Relaxed structures: R-3m RbTbSe2(0001) on R-3c Al2O3(0001)

4 cells of RbTbSe2(0001) on 3 of Al2O3(0001), with [11-20] along [10-10]; the film is strained by −2.4% and −2.4% in the plane and +1.7% along its normal. The learned potential PET-MAD placed the film on the substrate, for up to three pairs of terminations. DFT then relaxed up to 6 Å on each side of the interface, with the rest of the substrate held and the rest of the film rigid, and the same atoms of each slab alone.

The interface (48 Al, 72 O, 12 Rb, 24 Se and 12 Tb atoms), relaxed in r2SCAN+rVV10:
168
Lattice="0 8.2256 0 -7.1236 -4.1128 0 0 0 56" pbc="T T F"
Al -2.374 -1.37 7.476
Al -4.748 2.742 7.476
Al 0.001 2.742 7.476
O -6.32 -2.845 7.669
O -4.053 -1.332 7.668
O -6.249 0.062 7.669
O -1.5 0.062 7.669
O -3.945 1.268 7.669
O -6.427 2.781 7.668
O -1.678 2.781 7.668
O -3.874 4.175 7.669
O -1.571 5.381 7.669
Al -2.374 1.37 8.551
Al -4.749 5.483 8.551
Al 0 5.483 8.551
Al -4.749 0 8.815
Al 0 0 8.815
Al -2.374 4.112 8.815
O -5.489 -1.463 9.815
O -3.112 0.089 9.816
O -5.646 1.371 9.816
O -0.896 1.371 9.816
O -3.115 2.649 9.815
O -5.486 4.202 9.816
O -0.737 4.202 9.816
O -3.271 5.484 9.816
O -0.74 6.762 9.815
Al -4.749 2.741 10.69
Al 0 2.741 10.69
Al -2.374 6.854 10.69
Al -4.749 -2.742 11.147
Al -2.375 1.371 11.147
Al 0 5.484 11.147
O -6.396 -2.631 11.993
O -3.829 -1.371 11.993
O -6.396 -0.111 11.993
O -1.647 -0.111 11.993
O -4.022 1.482 11.993
O -6.203 2.742 11.993
O -1.454 2.742 11.993
O -4.022 4.001 11.993
O -1.647 5.595 11.993
Al -4.749 0 12.831
Al 0 0 12.831
Al -2.374 4.113 12.831
Al -2.374 -1.371 13.313
Al -4.749 2.742 13.313
Al 0 2.742 13.313
O -5.476 -1.259 14.151
O -3.295 0 14.151
O -5.476 1.26 14.151
O -0.727 1.259 14.151
O -3.102 2.853 14.151
O -5.669 4.113 14.151
O -0.92 4.113 14.151
O -3.102 5.372 14.151
O -0.727 6.966 14.151
Al -4.749 -2.742 14.989
Al -2.374 1.371 14.989
Al 0 5.484 14.989
Al -4.749 0 15.472
Al 0 0 15.472
Al -2.374 4.113 15.472
O -6.203 -2.742 16.31
O -4.022 -1.482 16.31
O -6.396 0.111 16.31
O -1.647 0.111 16.31
O -3.829 1.371 16.31
O -6.396 2.63 16.31
O -1.647 2.631 16.31
O -4.022 4.224 16.31
O -1.454 5.484 16.31
Al -2.374 -1.371 17.148
Al -4.749 2.742 17.148
Al 0 2.742 17.148
Al -4.749 -2.742 17.631
Al -2.374 1.371 17.631
Al 0 5.484 17.631
O -5.669 -1.371 18.469
O -3.102 -0.111 18.469
O -5.476 1.482 18.469
O -0.727 1.482 18.469
O -3.295 2.742 18.469
O -5.476 4.001 18.469
O -0.727 4.001 18.469
O -3.102 5.595 18.469
O -0.92 6.855 18.469
Al -4.761 0.026 19.337
Al -7.095 4.113 19.335
Al -2.391 4.089 19.326
Al -2.372 6.854 19.663
Al -7.119 -1.371 19.815
Al -4.754 2.742 19.803
O -6.391 -2.861 20.644
O -6.196 0.006 20.646
O -4.016 1.278 20.64
O -6.394 2.838 20.643
O -1.659 2.851 20.64
O -3.844 4.106 20.641
O -3.927 -1.304 20.704
O -1.53 -0.051 20.698
O -1.648 5.467 20.699
Al -7.091 1.375 21.702
Al -2.392 1.404 21.679
Al -4.769 5.45 21.709
Al -2.378 4.08 21.939
Al -4.771 0.016 21.968
Al -7.107 4.119 21.961
Al -2.393 -1.375 22.213
O -3.161 0.089 22.735
O -3.234 5.432 22.742
O -5.47 -1.415 22.789
O -5.614 1.333 22.843
O -0.84 1.369 22.776
O -5.552 4.19 22.843
O -0.774 4.162 22.778
O -0.745 6.816 22.77
O -3.094 2.706 22.866
Al -4.759 2.745 23.241
Al -7.086 -1.367 23.343
Rb -1.958 0.483 25.134
Rb -1.892 5.144 25.133
Se -0.524 2.807 26.855
Se -4.275 0.765 27.149
Se -4.253 4.882 27.151
Se -0.589 6.935 27.29
Tb -6.553 -3.344 28.743
Tb -6.561 0.754 28.75
Tb -3.048 2.818 28.663
Tb -3.039 -1.294 28.771
Se -1.828 0.803 30.317
Se -5.365 2.815 30.333
Se -1.832 4.832 30.317
Se -5.406 -1.296 30.368
Rb -4.2 0.761 32.743
Rb -0.638 2.818 32.743
Rb -4.2 4.874 32.743
Rb -0.638 6.93 32.743
Se -6.575 -3.351 35.147
Se -3.013 -1.295 35.147
Se -6.575 0.761 35.147
Se -3.013 2.818 35.147
Tb -5.386 -1.295 36.759
Tb -1.824 0.761 36.759
Tb -5.386 2.818 36.759
Tb -1.824 4.874 36.759
Se -4.2 0.761 38.371
Se -0.638 2.817 38.371
Se -4.2 4.874 38.371
Se -0.638 6.93 38.371
Rb -6.574 -3.352 40.774
Rb -3.012 -1.295 40.774
Rb -6.574 0.761 40.774
Rb -3.012 2.818 40.774
Se -5.388 -1.295 43.178
Se -1.826 0.761 43.178
Se -5.388 2.818 43.178
Se -1.826 4.874 43.178
Tb -4.216 0.758 44.783
Tb -0.621 2.815 44.785
Tb -4.216 4.871 44.783
Tb -0.621 6.928 44.785
Se -6.554 -3.352 46.379
Se -3.028 -1.297 46.373
Se -6.554 0.76 46.379
Se -3.028 2.816 46.373
Rb -1.818 0.756 48.511
Rb -1.818 4.869 48.511

The strained slab of R-3m RbTbSe2(0001) alone (12 Rb, 24 Se and 12 Tb atoms), relaxed in r2SCAN+rVV10:
48
Lattice="0 8.2256 0 -7.1236 -4.1128 0 0 0 38.4" pbc="T T F"
Rb -1.843 0.75 7.509
Rb -1.843 4.862 7.509
Se -4.232 0.751 9.567
Se -0.625 2.807 9.574
Se -4.232 4.864 9.567
Se -0.625 6.92 9.574
Tb -6.564 -3.364 11.182
Tb -3.042 -1.307 11.177
Tb -6.564 0.749 11.182
Tb -3.042 2.806 11.177
Se -5.403 -1.308 12.787
Se -1.831 0.749 12.779
Se -5.403 2.804 12.787
Se -1.831 4.861 12.779
Rb -4.209 0.748 15.177
Rb -0.647 2.805 15.177
Rb -4.209 4.861 15.177
Rb -0.647 6.918 15.177
Se -6.584 -3.364 17.581
Se -3.022 -1.308 17.581
Se -6.584 0.749 17.581
Se -3.022 2.805 17.581
Tb -5.395 -1.308 19.193
Tb -1.833 0.749 19.193
Tb -5.395 2.805 19.193
Tb -1.833 4.861 19.193
Se -4.209 0.748 20.805
Se -0.647 2.804 20.805
Se -4.209 4.861 20.805
Se -0.647 6.917 20.805
Rb -6.583 -3.364 23.208
Rb -3.021 -1.308 23.208
Rb -6.583 0.748 23.208
Rb -3.021 2.805 23.208
Se -5.397 -1.308 25.612
Se -1.835 0.749 25.612
Se -5.397 2.805 25.612
Se -1.835 4.861 25.612
Tb -4.225 0.745 27.217
Tb -0.63 2.803 27.218
Tb -4.225 4.858 27.217
Tb -0.63 6.915 27.218
Se -6.563 -3.365 28.813
Se -3.037 -1.31 28.807
Se -6.563 0.747 28.813
Se -3.037 2.803 28.807
Rb -1.827 0.743 30.945
Rb -1.827 4.856 30.945
